Relaxed structures: Zn0.0625Cd0.9375Te/Cd0.6875Mg0.3125S0.25Te0.75 on CdTe(001)

Each layer is strained to the substrate's lattice, and an alloy is one quasirandom cell.

Bulk Cd0.6875Mg0.3125S0.25Te0.75, strained in its (001) plane (11 Cd, 5 Mg, 4 S and 12 Te atoms), relaxed in r2SCAN+rVV10:
32
Lattice="9.232 0 0 0 9.232 0 0 0 11.9931" pbc="T T T"
Cd 0.204 4.627 0.856
Cd 4.406 4.644 0.919
Cd 0.203 9.226 0.901
Cd 4.413 9.208 0.968
Te 6.949 4.648 2.276
Te 6.955 9.195 2.269
S 2.274 4.697 2.383
S 2.274 9.154 2.409
Cd 2.286 2.32 3.546
Mg 2.13 6.922 3.627
Cd 6.94 2.288 3.809
Cd 7.077 6.944 3.935
S 0.138 6.924 5.18
Te 4.506 6.955 5.171
Te 0.082 2.319 5.286
Te 4.533 2.252 5.253
Mg 0.019 4.852 6.536
Mg 4.614 4.634 6.662
Cd 0.15 9.067 6.682
Mg 4.39 9.181 6.83
Te 2.28 4.633 8.131
S 2.307 9.197 8.14
Te 6.965 4.666 8.168
Te 6.915 9.176 8.155
Cd 2.309 2.156 9.533
Cd 2.332 7.057 9.584
Cd 6.94 2.292 9.76
Mg 6.925 6.931 9.802
Te 0.099 2.287 11.277
Te 4.533 2.287 11.307
Te 0.069 6.949 11.251
Te 4.566 6.949 11.285

A superlattice of the two layers (40 Cd, 6 Mg, 7 S, 41 Te and 2 Zn atoms), relaxed in r2SCAN:
96
Lattice="9.232 0 0 0 9.232 0 0 0 37.4169" pbc="T T T"
Cd 0.071 4.816 0.704
Zn 0.075 9.029 0.688
Cd 4.582 4.659 0.829
Cd 4.594 9.183 0.822
Te 7.082 9.166 2.229
Te 6.975 4.641 2.329
Te 2.19 9.171 2.332
Te 2.284 4.637 2.444
Cd 6.993 2.259 3.881
Cd 2.264 2.255 3.969
Cd 6.953 6.938 3.982
Cd 2.3 6.942 4.066
Te 4.648 2.292 5.532
Te 9.218 2.296 5.638
Te 4.647 6.922 5.635
Te 9.219 6.915 5.677
Cd 4.624 0.025 7.236
Cd 4.624 4.576 7.247
Cd 0.002 0.002 7.285
Cd 0.002 4.595 7.289
Te 2.322 0.002 8.897
Te 6.917 0.001 8.894
Te 2.313 4.606 8.925
Te 6.926 4.606 8.924
Cd 6.947 2.287 10.547
Cd 6.948 6.937 10.541
Cd 2.28 2.289 10.566
Cd 2.279 6.937 10.561
Te 9.216 2.208 12.242
Te 4.625 2.304 12.151
Te 4.625 6.922 12.153
Te 9.216 7.034 12.251
Cd 4.646 0 13.784
Zn 9.204 0.017 13.773
Cd 4.651 4.612 13.774
Cd 9.189 4.615 13.772
Te 2.202 0.015 15.252
Te 2.307 4.6 15.341
Te 7.028 0.016 15.355
Te 6.915 4.598 15.465
Cd 2.312 2.282 16.947
Cd 2.28 6.949 16.889
Cd 6.934 6.956 17.043
Cd 6.907 2.272 17.108
Te 0.056 6.917 18.612
Te 4.542 6.939 18.581
Te 0.062 2.31 18.651
Te 4.537 2.291 18.7
Cd 0.193 9.218 20.244
Cd 0.158 4.625 20.27
Cd 4.415 4.673 20.286
Cd 4.392 9.171 20.313
Te 6.939 9.178 21.631
Te 6.923 4.656 21.7
S 2.268 4.708 21.757
S 2.259 9.142 21.775
Cd 2.284 2.317 22.938
Mg 2.121 6.923 23.02
Cd 6.917 2.263 23.192
Cd 7.066 6.96 23.35
S 0.137 6.925 24.59
Te 4.489 6.967 24.587
Te 0.068 2.315 24.672
Te 4.523 2.262 24.664
Mg 0.033 4.846 25.938
Mg 4.614 4.648 26.081
Cd 0.155 9.074 26.106
Mg 4.402 9.193 26.246
Te 2.282 4.632 27.551
Te 6.97 4.674 27.577
S 2.321 9.203 27.565
Te 6.912 9.182 27.591
Cd 2.314 2.158 28.975
Cd 2.335 7.058 29.014
Cd 6.928 2.31 29.195
Mg 6.92 6.927 29.229
Te 0.095 2.293 30.713
Te 4.566 6.941 30.732
Te 0.065 6.96 30.679
Te 4.53 2.307 30.771
Cd 0.184 0 32.342
Cd 0.219 4.64 32.282
Cd 4.389 4.659 32.408
Cd 4.41 9.208 32.409
Te 6.977 4.67 33.723
Te 6.947 9.208 33.736
S 2.243 4.714 33.877
S 2.263 9.159 33.853
Cd 2.25 2.309 35.044
Mg 2.104 6.961 35.119
Cd 6.977 2.322 35.262
Cd 7.137 6.947 35.402
Te 4.534 6.917 36.582
Te 4.554 2.31 36.682
S 0.142 7.049 36.724
Te 0.071 2.207 36.824
